Relaxed surfaces of CuC2N2S2 (P-1)

Miller indices refer to the conventional cell with roughly a = 3.9 Å, b = 5.4 Å, c = 6.1 Å, alpha = 78.5°, beta = 85.1°, gamma = 72.2°. A slab's termination, or an adsorbate's site, needn't be the most stable one. Unless it was free, the lattice is the bulk crystal's, which may come from another functional.

A (001) slab (8 C, 4 Cu, 8 N and 8 S atoms), relaxed in r2SCAN+rVV10:
28
Lattice="5.5654 0 0 2.7418 7.1178 0 0 0 23.4135" pbc="T T F"
S 5.832 1.701 7.05
S 4.42 5.26 7.05
C 1.643 2.456 7.48
C 5.797 6.014 7.48
N 2.626 3.013 7.781
N 6.779 6.572 7.781
Cu 5.548 0.009 8.749
Cu 4.136 3.568 8.749
N 1.498 0.561 9.707
N 5.652 4.12 9.707
C 2.486 1.108 10.005
C 6.64 4.667 10.005
S 3.875 1.848 10.427
S 2.464 5.407 10.427
S 1.02 2.538 12.987
S 5.173 6.097 12.987
C 2.409 3.278 13.408
C 6.563 6.837 13.408
N 4.809 0.266 13.707
N 3.397 3.825 13.707
Cu 0.76 0.818 14.664
Cu 4.913 4.377 14.664
N 2.27 1.373 15.633
N 6.423 4.932 15.633
C 3.252 1.93 15.933
C 7.406 5.489 15.933
S 4.629 2.685 16.363
S 3.217 6.244 16.363

A (001) slab with CO added as an adsorbate (17 C, 8 Cu, 16 N, 1 O and 16 S atoms), relaxed in r2SCAN+rVV10 with the first 28 atoms held:
58
Lattice="-2.8236 7.1178 0 -8.3072 -7.1178 0 0 0 23.4135" pbc="T T F"
S -8.041 -5.417 5.8
S -9.453 -1.858 5.8
S -3.887 -1.858 5.8
S -5.299 1.701 5.8
C -6.664 -4.662 6.23
C -8.076 -1.103 6.23
C -2.511 -1.103 6.23
C -3.922 2.456 6.23
N -5.681 -4.105 6.531
N -7.093 -0.546 6.531
N -1.528 -0.546 6.531
N -2.94 3.013 6.531
Cu -4.171 -3.55 7.499
Cu -5.583 0.009 7.499
Cu -0.018 0.009 7.499
Cu -1.43 3.568 7.499
N -8.221 -2.998 8.457
N -9.633 0.561 8.457
N -4.067 0.561 8.457
N -5.479 4.12 8.457
C -7.233 -2.451 8.755
C -8.644 1.108 8.755
C -3.079 1.108 8.755
C -4.491 4.667 8.755
S -5.844 -1.711 9.177
S -7.255 1.848 9.177
S -1.69 1.848 9.177
S -3.102 5.407 9.177
S -7.284 -4.558 11.735
S -8.703 -1.002 11.738
S -3.135 -0.991 11.738
S -4.55 2.57 11.729
C -5.898 -3.813 12.16
C -7.32 -0.254 12.161
C -1.749 -0.249 12.164
C -3.159 3.303 12.155
N -4.912 -3.264 12.461
N -6.335 0.299 12.461
N -0.761 0.298 12.466
N -2.168 3.844 12.457
Cu -7.555 -6.264 13.425
Cu -8.962 -2.723 13.42
Cu -3.396 -2.71 13.418
Cu -4.819 0.854 13.414
N -7.45 -2.164 14.385
N -8.869 1.412 14.393
N -3.311 1.415 14.376
N -4.707 4.962 14.383
C -6.47 -1.602 14.686
C -7.886 1.968 14.694
C -2.325 1.959 14.683
C -3.717 5.509 14.677
S -9.247 -4.42 15.117
S -10.643 -0.862 15.107
S -5.097 -0.838 15.115
S -6.506 2.72 15.121
C -2.349 -0.35 17.369
O -2.232 -1.319 17.931

A (001) slab (16 C, 8 Cu, 16 N and 16 S atoms), relaxed in HSE06+D4 with the first 28 atoms held:
56
Lattice="-2.8236 7.1178 0 -8.3072 -7.1178 0 0 0 23.4135" pbc="T T F"
S -8.041 -5.417 5.8
S -9.453 -1.858 5.8
S -3.887 -1.858 5.8
S -5.299 1.701 5.8
C -6.664 -4.662 6.23
C -8.076 -1.103 6.23
C -2.511 -1.103 6.23
C -3.922 2.456 6.23
N -5.681 -4.105 6.531
N -7.093 -0.546 6.531
N -1.528 -0.546 6.531
N -2.94 3.013 6.531
Cu -4.171 -3.55 7.499
Cu -5.583 0.009 7.499
Cu -0.018 0.009 7.499
Cu -1.43 3.568 7.499
N -8.221 -2.998 8.457
N -9.633 0.561 8.457
N -4.067 0.561 8.457
N -5.479 4.12 8.457
C -7.233 -2.451 8.755
C -8.644 1.108 8.755
C -3.079 1.108 8.755
C -4.491 4.667 8.755
S -5.844 -1.711 9.177
S -7.255 1.848 9.177
S -1.69 1.848 9.177
S -3.102 5.407 9.177
S -7.308 -4.578 11.725
S -8.72 -1.019 11.725
S -3.154 -1.019 11.725
S -4.566 2.54 11.725
C -5.908 -3.853 12.155
C -7.319 -0.294 12.155
C -1.754 -0.294 12.155
C -3.166 3.265 12.155
N -4.921 -3.328 12.46
N -6.332 0.231 12.46
N -0.767 0.231 12.46
N -2.179 3.79 12.46
Cu -7.539 -6.302 13.408
Cu -8.95 -2.743 13.408
Cu -3.385 -2.744 13.408
Cu -4.797 0.815 13.408
N -7.423 -2.153 14.371
N -8.835 1.406 14.371
N -3.27 1.406 14.371
N -4.682 4.965 14.371
C -6.44 -1.62 14.679
C -7.852 1.939 14.679
C -2.287 1.939 14.679
C -3.699 5.497 14.679
S -9.202 -4.443 15.114
S -10.613 -0.884 15.114
S -5.048 -0.884 15.114
S -6.46 2.675 15.114

A (001) slab with CO added as an adsorbate (17 C, 8 Cu, 16 N, 1 O and 16 S atoms), relaxed in HSE06+D4 with the first 28 atoms held:
58
Lattice="-2.8236 7.1178 0 -8.3072 -7.1178 0 0 0 23.4135" pbc="T T F"
S -8.041 -5.417 5.8
S -9.453 -1.858 5.8
S -3.887 -1.858 5.8
S -5.299 1.701 5.8
C -6.664 -4.662 6.23
C -8.076 -1.103 6.23
C -2.511 -1.103 6.23
C -3.922 2.456 6.23
N -5.681 -4.105 6.531
N -7.093 -0.546 6.531
N -1.528 -0.546 6.531
N -2.94 3.013 6.531
Cu -4.171 -3.55 7.499
Cu -5.583 0.009 7.499
Cu -0.018 0.009 7.499
Cu -1.43 3.568 7.499
N -8.221 -2.998 8.457
N -9.633 0.561 8.457
N -4.067 0.561 8.457
N -5.479 4.12 8.457
C -7.233 -2.451 8.755
C -8.644 1.108 8.755
C -3.079 1.108 8.755
C -4.491 4.667 8.755
S -5.844 -1.711 9.177
S -7.255 1.848 9.177
S -1.69 1.848 9.177
S -3.102 5.407 9.177
S -7.296 -4.57 11.726
S -8.716 -1.016 11.726
S -3.147 -1.006 11.73
S -4.564 2.55 11.721
C -3.161 3.272 12.147
C -5.897 -3.841 12.154
C -7.319 -0.283 12.152
C -1.747 -0.277 12.158
N -4.911 -3.321 12.473
N -6.334 0.238 12.471
N -0.761 0.241 12.477
N -2.172 3.786 12.465
Cu -7.535 -6.285 13.417
Cu -8.944 -2.746 13.406
Cu -3.375 -2.733 13.41
Cu -4.798 0.827 13.406
N -7.419 -2.145 14.361
N -8.832 1.429 14.372
N -3.274 1.425 14.359
N -4.667 4.975 14.359
C -6.44 -1.614 14.685
C -2.29 1.944 14.685
C -7.851 1.956 14.694
C -3.682 5.498 14.679
S -9.202 -4.44 15.117
S -10.6 -0.879 15.115
S -5.054 -0.864 15.119
S -6.46 2.698 15.126
C -2.433 -0.403 17.409
O -2.252 -1.259 18.111
